Relaxed structures: Mo0.5W0.5S2 on WSeS

In the stack, the two sheets are strained by up to about 3% to share a cell.

The stack (Mo6S37Se13W19), relaxed in r2SCAN+rVV10:
75
Lattice="11.3408 0 0 -5.67 9.8217 0 0 0 23.732" pbc="T T F"
Se 6.542 0.252 6.966
Se 3.489 1.007 6.966
Se 0.436 1.763 6.965
Se 8.723 2.518 6.966
Se 5.67 3.274 6.966
Se 2.617 4.029 6.966
Se -0.436 4.785 6.966
Se 7.852 5.54 6.965
Se 4.798 6.296 6.965
Se 1.745 7.052 6.966
Se -1.309 7.807 6.966
Se -4.362 8.563 6.965
Se 3.926 9.318 6.965
W 11.34 0 8.699
W 8.286 0.755 8.702
W 5.235 1.511 8.703
W 2.18 2.267 8.701
W -0.874 3.023 8.702
W 7.415 3.778 8.703
W 4.361 4.532 8.702
W 1.309 5.288 8.702
W -1.744 6.044 8.702
W 6.544 6.799 8.7
W 3.489 7.553 8.701
W 0.437 8.311 8.702
W -2.616 9.067 8.7
S 6.542 0.251 10.267
S 3.487 1.011 10.263
S 0.432 1.762 10.261
S 8.722 2.517 10.266
S 5.671 3.274 10.266
S 2.616 4.03 10.266
S -0.436 4.786 10.266
S 7.855 5.542 10.263
S 4.801 6.294 10.261
S 1.745 7.049 10.265
S -1.307 7.809 10.264
S -4.362 8.565 10.256
S 3.926 9.314 10.26
S 4.096 0.173 13.646
S 9.758 0.169 13.646
S 1.263 1.813 13.647
S 6.923 1.803 13.64
S -1.575 3.45 13.643
S 4.088 3.438 13.64
S 1.253 5.077 13.639
S 6.926 5.084 13.645
S -1.584 6.709 13.642
S 4.091 6.726 13.647
S -4.418 8.348 13.65
S 1.258 8.362 13.643
Mo 0.306 0.164 15.174
W 5.985 0.177 15.172
W 3.151 1.814 15.172
Mo 8.812 1.801 15.173
Mo 5.976 3.437 15.173
W 0.315 3.451 15.171
W -2.521 5.088 15.172
Mo 3.141 5.074 15.172
Mo 0.306 6.711 15.172
W 5.984 6.724 15.173
Mo -2.528 8.347 15.173
W 3.149 8.363 15.172
S 4.094 0.175 16.7
S 9.758 0.165 16.703
S 1.259 1.812 16.7
S 6.923 1.802 16.703
S -1.576 3.449 16.7
S 4.088 3.439 16.703
S 1.253 5.076 16.702
S 6.929 5.086 16.7
S -1.582 6.712 16.703
S 4.094 6.723 16.7
S -4.418 8.349 16.703
S 1.259 8.36 16.7
